Relaxed structures from a DFT study of interstitial Tc in Si (Fd-3m)

They can include metastable forms and reference structures, such as a clean host or a free molecule. Learned potentials proposed many of the starting structures, and made any amorphous part.

A periodic cell (Si216Tc, charge -1, net moment 2 μB), relaxed in HSE06:
217
Lattice="16.3327 0 0 0 0 16.3327 0 -16.3327 0" pbc="T T T"
Si 0.662 -15.656 0.677
Si 6.129 -15.653 0.68
Si 11.52 -15.603 0.73
Si 3.401 -12.933 0.679
Si 8.839 -12.922 0.678
Si 14.287 -12.948 0.677
Si 0.678 -10.209 0.679
Si 6.123 -10.206 0.68
Si 11.57 -10.212 0.68
Si 3.405 -7.488 0.68
Si 8.85 -7.485 0.679
Si 14.29 -7.482 0.68
Si 0.688 -4.771 0.678
Si 6.126 -4.761 0.679
Si 11.573 -4.746 0.677
Si 14.34 -2.09 0.73
Si 3.399 -2.041 0.68
Si 8.865 -2.037 0.677
Si 4.765 -14.293 2.04
Si 15.652 -14.291 2.042
Si 2.041 -11.57 2.04
Si 7.481 -11.565 2.042
Si 12.934 -11.575 2.037
Si 4.764 -8.847 2.041
Si 10.209 -8.848 2.04
Si 15.651 -8.846 2.04
Si 2.046 -6.129 2.041
Si 7.487 -6.124 2.041
Si 12.926 -6.119 2.037
Si 4.762 -3.401 2.04
Si 10.208 -3.403 2.042
Si 2.036 -0.677 2.037
Si 7.492 -0.684 2.038
Si 12.93 -0.68 2.033
Si 10.183 -14.266 2.066
Si 15.676 -3.427 2.066
Si 3.401 -15.654 3.4
Si 8.839 -15.655 3.411
Si 14.287 -15.656 3.385
Si 0.679 -12.931 3.401
Si 6.124 -12.93 3.403
Si 11.572 -12.922 3.411
Si 3.402 -10.209 3.402
Si 8.847 -10.207 3.403
Si 14.289 -10.209 3.4
Si 0.68 -7.486 3.402
Si 6.125 -7.485 3.402
Si 11.571 -7.485 3.4
Si 3.403 -4.763 3.402
Si 8.848 -4.762 3.401
Si 14.288 -4.771 3.41
Si 0.688 -2.039 3.411
Si 6.126 -2.04 3.4
Si 11.573 -2.037 3.385
Si 2.041 -14.292 4.763
Si 7.481 -14.292 4.768
Si 12.934 -14.295 4.758
Si 4.763 -11.57 4.763
Si 10.208 -11.565 4.768
Si 15.651 -11.57 4.763
Si 2.041 -8.848 4.763
Si 7.486 -8.846 4.763
Si 12.93 -8.847 4.763
Si 4.764 -6.124 4.763
Si 10.209 -6.124 4.763
Si 15.652 -6.129 4.768
Si 2.046 -3.402 4.768
Si 7.487 -3.401 4.763
Si 12.926 -3.398 4.758
Si 4.764 -0.681 4.763
Si 10.212 -0.684 4.758
Si 15.648 -0.677 4.758
Si 0.678 -15.654 6.124
Si 6.123 -15.653 6.127
Si 11.57 -15.653 6.121
Si 3.402 -12.931 6.124
Si 8.847 -12.93 6.126
Si 14.289 -12.933 6.124
Si 0.679 -10.209 6.124
Si 6.125 -10.208 6.125
Si 11.57 -10.206 6.127
Si 3.402 -7.485 6.125
Si 8.848 -7.485 6.124
Si 14.29 -7.488 6.127
Si 0.68 -4.763 6.126
Si 6.125 -4.763 6.124
Si 11.571 -4.761 6.124
Si 3.405 -2.041 6.127
Si 8.849 -2.04 6.124
Si 14.29 -2.041 6.121
Si 4.764 -14.291 7.486
Si 10.209 -14.293 7.485
Si 15.651 -14.293 7.487
Si 2.041 -11.57 7.485
Si 7.486 -11.57 7.487
Si 12.93 -11.57 7.486
Si 4.764 -8.847 7.486
Si 10.208 -8.847 7.486
Si 15.652 -8.847 7.486
Si 2.041 -6.124 7.487
Si 7.486 -6.124 7.485
Si 12.93 -6.124 7.486
Si 4.764 -3.402 7.486
Si 10.209 -3.401 7.487
Si 15.651 -3.401 7.485
Si 2.04 -0.681 7.486
Si 7.487 -0.681 7.486
Si 12.93 -0.681 7.486
Si 3.405 -15.653 8.845
Si 8.85 -15.654 8.848
Si 0.68 -12.93 8.847
Si 6.125 -12.931 8.848
Si 11.571 -12.933 8.848
Si 3.402 -10.208 8.847
Si 8.848 -10.209 8.848
Si 14.291 -10.206 8.845
Si 0.679 -7.485 8.848
Si 6.125 -7.486 8.847
Si 11.57 -7.488 8.845
Si 3.402 -4.763 8.848
Si 8.847 -4.763 8.846
Si 14.289 -4.761 8.848
Si 0.678 -2.04 8.848
Si 6.123 -2.041 8.845
Si 14.29 -15.653 8.851
Si 11.57 -2.041 8.851
Si 2.046 -14.292 10.204
Si 7.487 -14.293 10.209
Si 12.926 -14.296 10.214
Si 4.764 -11.57 10.209
Si 10.209 -11.57 10.209
Si 15.652 -11.565 10.204
Si 2.041 -8.846 10.209
Si 7.486 -8.848 10.209
Si 12.93 -8.847 10.209
Si 4.763 -6.124 10.209
Si 10.208 -6.129 10.204
Si 15.651 -6.124 10.209
Si 2.041 -3.401 10.209
Si 7.481 -3.402 10.204
Si 12.934 -3.398 10.214
Si 4.764 -0.681 10.209
Si 10.212 -0.677 10.214
Si 15.648 -0.684 10.214
Si 0.688 -15.655 11.562
Si 6.126 -15.654 11.572
Si 11.573 -15.656 11.587
Si 3.403 -12.93 11.57
Si 8.848 -12.931 11.571
Si 14.288 -12.922 11.561
Si 0.68 -10.207 11.57
Si 6.126 -10.209 11.57
Si 11.571 -10.209 11.572
Si 3.402 -7.485 11.57
Si 8.847 -7.487 11.57
Si 14.289 -7.485 11.572
Si 0.679 -4.762 11.571
Si 6.124 -4.763 11.57
Si 11.572 -4.771 11.561
Si 3.401 -2.04 11.572
Si 8.839 -2.039 11.561
Si 14.287 -2.037 11.587
Si 4.762 -14.293 12.932
Si 10.208 -14.291 12.93
Si 15.676 -14.267 12.906
Si 2.046 -11.565 12.931
Si 7.487 -11.57 12.932
Si 12.926 -11.575 12.935
Si 4.764 -8.847 12.931
Si 10.21 -8.846 12.932
Si 15.651 -8.848 12.932
Si 2.041 -6.124 12.932
Si 7.482 -6.129 12.931
Si 12.934 -6.119 12.935
Si 4.765 -3.401 12.932
Si 10.184 -3.427 12.906
Si 15.652 -3.403 12.93
Si 2.035 -0.684 12.935
Si 7.492 -0.677 12.935
Si 12.93 -0.681 12.94
Si 14.34 -15.603 14.242
Si 11.52 -2.09 14.243
Si 3.399 -15.653 14.292
Si 8.865 -15.656 14.296
Si 0.688 -12.922 14.294
Si 6.126 -12.933 14.293
Si 11.573 -12.948 14.296
Si 3.405 -10.206 14.292
Si 8.85 -10.209 14.293
Si 14.29 -10.212 14.292
Si 0.678 -7.485 14.293
Si 6.123 -7.488 14.292
Si 11.57 -7.482 14.292
Si 3.401 -4.761 14.293
Si 8.839 -4.771 14.294
Si 14.287 -4.746 14.295
Si 0.663 -2.038 14.296
Si 6.129 -2.041 14.292
Si 7.492 -14.296 15.649
Si 10.212 -11.575 15.649
Si 15.648 -6.119 15.648
Si 2.036 -3.398 15.648
Si 2.035 -14.296 15.656
Si 12.93 -14.301 15.653
Si 4.764 -11.57 15.652
Si 15.648 -11.575 15.656
Si 2.04 -8.847 15.652
Si 7.487 -8.847 15.652
Si 12.93 -8.847 15.652
Si 4.764 -6.124 15.652
Si 10.212 -6.119 15.656
Si 7.492 -3.398 15.656
Si 12.93 -3.393 15.652
Si 4.764 -0.681 15.652
Si 10.217 -0.68 15.653
Tc 12.93 -0.68 15.653
Si 15.642 -0.681 15.652

A periodic cell (Si216Tc, charge +1), relaxed in HSE06:
217
Lattice="16.3327 0 0 0 0 16.3327 0 -16.3327 0" pbc="T T T"
Si 6.125 -15.654 0.679
Si 0.672 -15.642 0.691
Si 11.522 -15.605 0.727
Si 3.403 -12.932 0.682
Si 8.835 -12.919 0.672
Si 14.302 -12.939 0.691
Si 0.68 -10.208 0.682
Si 6.123 -10.206 0.679
Si 11.57 -10.209 0.679
Si 3.405 -7.488 0.679
Si 8.848 -7.486 0.682
Si 14.29 -7.486 0.679
Si 0.692 -4.776 0.672
Si 6.125 -4.763 0.682
Si 11.558 -4.755 0.691
Si 8.856 -2.053 0.691
Si 14.338 -2.089 0.727
Si 3.402 -2.041 0.679
Si 4.765 -14.292 2.041
Si 2.045 -11.567 2.041
Si 7.48 -11.564 2.044
Si 12.932 -11.57 2.038
Si 4.764 -8.847 2.042
Si 10.208 -8.849 2.041
Si 15.652 -8.846 2.041
Si 2.047 -6.131 2.044
Si 7.483 -6.128 2.041
Si 12.929 -6.125 2.038
Si 4.762 -3.403 2.041
Si 2.041 -0.68 2.038
Si 7.486 -0.682 2.038
Si 10.173 -14.257 2.076
Si 15.664 -14.28 2.053
Si 10.196 -3.415 2.053
Si 15.687 -3.438 2.076
Si 12.93 -0.681 2.053
Si 3.403 -15.651 3.401
Si 8.835 -15.661 3.414
Si 14.302 -15.642 3.394
Si 0.69 -12.921 3.411
Si 6.123 -12.93 3.403
Si 11.577 -12.919 3.414
Si 3.404 -10.207 3.403
Si 8.846 -10.207 3.403
Si 14.293 -10.208 3.401
Si 0.681 -7.488 3.403
Si 6.124 -7.487 3.403
Si 11.567 -7.486 3.401
Si 3.404 -4.765 3.403
Si 8.838 -4.773 3.411
Si 14.283 -4.776 3.414
Si 11.558 -2.053 3.394
Si 0.692 -2.034 3.414
Si 6.125 -2.044 3.401
Si 2.045 -14.292 4.766
Si 7.48 -14.288 4.769
Si 12.932 -14.295 4.763
Si 4.764 -11.569 4.764
Si 10.205 -11.564 4.769
Si 15.652 -11.567 4.766
Si 2.043 -8.848 4.764
Si 7.485 -8.847 4.764
Si 12.93 -8.847 4.762
Si 4.764 -6.126 4.764
Si 10.208 -6.128 4.766
Si 15.655 -6.13 4.769
Si 2.047 -3.406 4.769
Si 7.483 -3.403 4.766
Si 12.929 -3.4 4.763
Si 4.764 -0.681 4.762
Si 10.211 -0.682 4.763
Si 15.649 -0.68 4.763
Si 0.68 -15.651 6.124
Si 6.123 -15.653 6.126
Si 11.57 -15.654 6.124
Si 3.404 -12.93 6.126
Si 8.846 -12.93 6.126
Si 14.293 -12.932 6.124
Si 0.681 -10.207 6.126
Si 6.125 -10.208 6.125
Si 11.57 -10.206 6.126
Si 3.403 -7.486 6.125
Si 8.846 -7.487 6.126
Si 14.291 -7.488 6.126
Si 0.681 -4.765 6.126
Si 6.124 -4.765 6.126
Si 11.567 -4.763 6.124
Si 3.405 -2.041 6.126
Si 8.848 -2.044 6.124
Si 14.29 -2.041 6.124
Si 4.764 -14.291 7.485
Si 10.208 -14.292 7.484
Si 15.652 -14.292 7.487
Si 2.043 -11.569 7.485
Si 7.485 -11.569 7.486
Si 12.93 -11.571 7.485
Si 4.764 -8.847 7.485
Si 10.207 -8.847 7.485
Si 15.653 -8.847 7.485
Si 2.043 -6.126 7.486
Si 7.485 -6.126 7.485
Si 12.93 -6.124 7.485
Si 4.764 -3.404 7.485
Si 10.208 -3.403 7.487
Si 15.652 -3.403 7.484
Si 2.04 -0.681 7.485
Si 7.487 -0.681 7.485
Si 12.93 -0.681 7.485
Si 3.405 -15.653 8.845
Si 8.848 -15.651 8.846
Si 14.29 -15.654 8.847
Si 0.681 -12.93 8.845
Si 6.124 -12.93 8.845
Si 11.567 -12.932 8.846
Si 3.403 -10.208 8.846
Si 8.846 -10.207 8.845
Si 14.291 -10.206 8.844
Si 0.682 -7.487 8.845
Si 6.125 -7.486 8.846
Si 11.57 -7.488 8.844
Si 3.404 -4.765 8.845
Si 8.846 -4.765 8.845
Si 14.293 -4.763 8.846
Si 0.68 -2.044 8.847
Si 6.123 -2.041 8.844
Si 11.57 -2.041 8.847
Si 2.047 -14.288 10.202
Si 7.483 -14.292 10.205
Si 12.929 -14.295 10.208
Si 4.764 -11.569 10.207
Si 10.208 -11.567 10.205
Si 15.655 -11.564 10.202
Si 2.043 -8.847 10.207
Si 7.485 -8.848 10.207
Si 12.93 -8.847 10.209
Si 4.764 -6.126 10.207
Si 10.205 -6.131 10.202
Si 15.652 -6.128 10.205
Si 2.045 -3.403 10.205
Si 7.48 -3.406 10.202
Si 12.932 -3.4 10.208
Si 4.764 -0.681 10.209
Si 10.211 -0.68 10.208
Si 15.649 -0.682 10.208
Si 0.692 -15.661 11.557
Si 6.125 -15.651 11.57
Si 11.558 -15.642 11.577
Si 3.404 -12.93 11.568
Si 8.838 -12.921 11.559
Si 14.283 -12.919 11.557
Si 0.681 -10.207 11.568
Si 6.124 -10.207 11.568
Si 11.567 -10.208 11.57
Si 3.404 -7.487 11.568
Si 8.846 -7.488 11.568
Si 14.293 -7.486 11.57
Si 0.69 -4.773 11.559
Si 6.123 -4.765 11.568
Si 11.577 -4.776 11.557
Si 14.302 -2.053 11.577
Si 3.403 -2.044 11.57
Si 8.835 -2.034 11.557
Si 4.762 -14.292 12.93
Si 10.196 -14.28 12.918
Si 15.687 -14.256 12.895
Si 2.047 -11.564 12.927
Si 7.483 -11.567 12.93
Si 12.929 -11.57 12.933
Si 4.764 -8.847 12.929
Si 10.208 -8.846 12.93
Si 15.652 -8.849 12.93
Si 2.045 -6.128 12.93
Si 7.481 -6.13 12.927
Si 12.932 -6.125 12.933
Si 4.765 -3.403 12.93
Si 10.173 -3.438 12.895
Si 15.664 -3.415 12.918
Si 2.041 -0.682 12.933
Si 7.486 -0.68 12.933
Si 12.93 -0.681 12.918
Si 14.338 -15.606 14.244
Si 11.522 -2.089 14.244
Si 3.402 -15.654 14.292
Si 8.856 -15.642 14.28
Si 0.693 -12.919 14.299
Si 6.125 -12.932 14.289
Si 11.558 -12.939 14.28
Si 3.405 -10.206 14.291
Si 8.848 -10.208 14.289
Si 14.29 -10.209 14.292
Si 0.68 -7.486 14.289
Si 6.123 -7.488 14.291
Si 11.57 -7.486 14.292
Si 3.403 -4.763 14.289
Si 8.835 -4.776 14.299
Si 14.302 -4.755 14.28
Si 0.672 -2.053 14.28
Si 6.125 -2.041 14.292
Si 2.041 -14.294 15.653
Si 7.486 -14.294 15.65
Si 12.93 -14.28 15.652
Si 4.764 -11.571 15.652
Si 10.211 -11.57 15.65
Si 15.649 -11.57 15.653
Si 2.04 -8.847 15.652
Si 7.487 -8.847 15.652
Si 12.93 -8.847 15.652
Si 4.764 -6.124 15.652
Si 10.211 -6.125 15.653
Si 15.649 -6.125 15.65
Si 2.041 -3.4 15.65
Si 7.486 -3.4 15.653
Si 12.93 -3.415 15.652
Si 4.764 -0.681 15.652
Si 10.196 -0.681 15.652
Tc 12.93 -0.681 15.652
Si 15.664 -0.681 15.651

A periodic cell (Si216Tc, net moment 1 μB), relaxed in HSE06:
217
Lattice="16.3327 0 0 0 0 16.3327 0 -16.3327 0" pbc="T T T"
Si 6.126 -15.653 0.68
Si 0.673 -15.649 0.679
Si 11.519 -15.604 0.721
Si 3.404 -12.931 0.68
Si 8.837 -12.921 0.673
Si 14.296 -12.94 0.68
Si 0.68 -10.207 0.68
Si 6.124 -10.207 0.68
Si 11.57 -10.21 0.68
Si 3.404 -7.488 0.68
Si 8.848 -7.487 0.68
Si 14.29 -7.485 0.68
Si 0.69 -4.774 0.673
Si 6.124 -4.764 0.68
Si 11.565 -4.755 0.679
Si 14.342 -2.091 0.721
Si 3.402 -2.041 0.68
Si 8.854 -2.046 0.679
Si 4.765 -14.292 2.042
Si 15.663 -14.283 2.039
Si 2.043 -11.568 2.04
Si 7.482 -11.565 2.043
Si 12.933 -11.573 2.037
Si 4.764 -8.847 2.041
Si 10.209 -8.848 2.042
Si 15.651 -8.846 2.041
Si 2.045 -6.129 2.043
Si 7.484 -6.127 2.04
Si 12.927 -6.122 2.037
Si 4.763 -3.402 2.042
Si 10.198 -3.412 2.039
Si 2.039 -0.678 2.038
Si 7.488 -0.684 2.037
Si 12.93 -0.681 2.04
Si 10.179 -14.262 2.071
Si 15.681 -3.432 2.071
Si 3.402 -15.653 3.401
Si 8.837 -15.658 3.411
Si 14.299 -15.645 3.381
Si 0.685 -12.926 3.405
Si 6.124 -12.931 3.403
Si 11.574 -12.92 3.411
Si 3.403 -10.208 3.402
Si 8.848 -10.208 3.403
Si 14.291 -10.209 3.401
Si 0.68 -7.487 3.403
Si 6.124 -7.487 3.402
Si 11.569 -7.485 3.401
Si 3.403 -4.764 3.403
Si 8.843 -4.768 3.405
Si 14.286 -4.774 3.411
Si 0.691 -2.037 3.411
Si 6.125 -2.042 3.401
Si 11.561 -2.049 3.381
Si 2.042 -14.292 4.764
Si 7.482 -14.291 4.769
Si 12.934 -14.296 4.756
Si 4.764 -11.569 4.763
Si 10.207 -11.565 4.77
Si 15.652 -11.569 4.764
Si 2.042 -8.848 4.763
Si 7.486 -8.847 4.763
Si 12.93 -8.847 4.763
Si 4.764 -6.125 4.763
Si 10.209 -6.126 4.764
Si 15.653 -6.13 4.769
Si 2.046 -3.404 4.769
Si 7.486 -3.403 4.764
Si 12.927 -3.398 4.756
Si 4.764 -0.681 4.763
Si 10.213 -0.684 4.757
Si 15.648 -0.678 4.757
Si 0.677 -15.653 6.123
Si 6.123 -15.653 6.127
Si 11.571 -15.655 6.12
Si 3.403 -12.931 6.124
Si 8.847 -12.93 6.127
Si 14.291 -12.934 6.123
Si 0.68 -10.208 6.124
Si 6.125 -10.208 6.125
Si 11.57 -10.207 6.127
Si 3.403 -7.486 6.125
Si 8.847 -7.486 6.124
Si 14.291 -7.488 6.127
Si 0.68 -4.764 6.127
Si 6.125 -4.764 6.124
Si 11.569 -4.761 6.123
Si 3.404 -2.041 6.127
Si 8.851 -2.042 6.123
Si 14.289 -2.04 6.12
Si 4.764 -14.291 7.485
Si 10.21 -14.293 7.483
Si 15.65 -14.293 7.488
Si 2.042 -11.569 7.485
Si 7.486 -11.569 7.486
Si 12.93 -11.572 7.485
Si 4.764 -8.847 7.485
Si 10.208 -8.847 7.485
Si 15.653 -8.847 7.485
Si 2.042 -6.125 7.486
Si 7.486 -6.125 7.485
Si 12.93 -6.122 7.485
Si 4.764 -3.403 7.485
Si 10.21 -3.401 7.488
Si 15.65 -3.401 7.483
Si 2.039 -0.681 7.485
Si 7.489 -0.681 7.485
Si 12.93 -0.681 7.485
Si 3.404 -15.653 8.844
Si 8.851 -15.653 8.848
Si 0.68 -12.93 8.844
Si 6.125 -12.931 8.846
Si 11.569 -12.934 8.848
Si 3.403 -10.208 8.846
Si 8.847 -10.208 8.847
Si 14.291 -10.207 8.844
Si 0.68 -7.486 8.847
Si 6.125 -7.486 8.846
Si 11.57 -7.488 8.844
Si 3.403 -4.764 8.846
Si 8.847 -4.764 8.844
Si 14.291 -4.761 8.848
Si 0.677 -2.042 8.848
Si 6.123 -2.041 8.844
Si 14.289 -15.655 8.851
Si 11.571 -2.04 8.851
Si 2.046 -14.291 10.202
Si 7.486 -14.292 10.207
Si 12.927 -14.296 10.215
Si 4.764 -11.569 10.207
Si 10.209 -11.569 10.207
Si 15.653 -11.565 10.201
Si 2.042 -8.847 10.207
Si 7.486 -8.848 10.207
Si 12.93 -8.847 10.208
Si 4.764 -6.125 10.207
Si 10.207 -6.13 10.201
Si 15.652 -6.126 10.207
Si 2.042 -3.403 10.207
Si 7.482 -3.404 10.201
Si 12.934 -3.398 10.215
Si 4.764 -0.681 10.208
Si 10.213 -0.678 10.214
Si 15.648 -0.684 10.214
Si 0.691 -15.658 11.56
Si 6.125 -15.653 11.569
Si 11.561 -15.645 11.59
Si 3.403 -12.931 11.568
Si 8.843 -12.926 11.566
Si 14.286 -12.92 11.56
Si 0.68 -10.208 11.568
Si 6.124 -10.208 11.569
Si 11.569 -10.209 11.57
Si 3.403 -7.487 11.569
Si 8.848 -7.487 11.568
Si 14.291 -7.485 11.57
Si 0.685 -4.768 11.566
Si 6.124 -4.764 11.568
Si 11.574 -4.774 11.56
Si 3.402 -2.042 11.57
Si 8.837 -2.037 11.56
Si 14.299 -2.049 11.59
Si 4.763 -14.292 12.929
Si 10.198 -14.283 12.932
Si 15.681 -14.263 12.9
Si 2.045 -11.566 12.928
Si 7.484 -11.568 12.93
Si 12.927 -11.573 12.934
Si 4.764 -8.847 12.93
Si 10.209 -8.846 12.929
Si 15.651 -8.848 12.929
Si 2.043 -6.127 12.93
Si 7.482 -6.129 12.928
Si 12.933 -6.122 12.934
Si 4.765 -3.402 12.929
Si 10.179 -3.432 12.9
Si 15.663 -3.412 12.932
Si 2.039 -0.684 12.933
Si 7.488 -0.678 12.933
Si 12.93 -0.681 12.931
Si 11.519 -2.091 14.25
Si 3.402 -15.653 14.291
Si 8.854 -15.649 14.292
Si 14.342 -15.604 14.25
Si 0.69 -12.921 14.298
Si 6.124 -12.931 14.29
Si 11.565 -12.94 14.291
Si 3.404 -10.207 14.291
Si 8.848 -10.207 14.29
Si 14.29 -10.21 14.291
Si 0.68 -7.487 14.29
Si 6.123 -7.488 14.291
Si 11.57 -7.485 14.291
Si 3.404 -4.764 14.29
Si 8.837 -4.774 14.298
Si 14.296 -4.755 14.291
Si 0.673 -2.046 14.292
Si 6.126 -2.041 14.291
Si 7.485 -14.293 15.65
Si 10.21 -11.569 15.65
Si 15.65 -6.126 15.65
Si 2.043 -3.401 15.65
Si 2.043 -14.293 15.654
Si 12.93 -14.287 15.652
Si 4.764 -11.569 15.652
Si 15.65 -11.569 15.654
Si 2.041 -8.847 15.652
Si 7.486 -8.847 15.652
Si 12.93 -8.847 15.652
Si 4.764 -6.125 15.652
Si 10.21 -6.126 15.654
Si 7.485 -3.401 15.654
Si 12.93 -3.407 15.652
Si 4.764 -0.681 15.652
Si 10.202 -0.681 15.652
Tc 12.93 -0.681 15.652
Si 15.658 -0.681 15.652
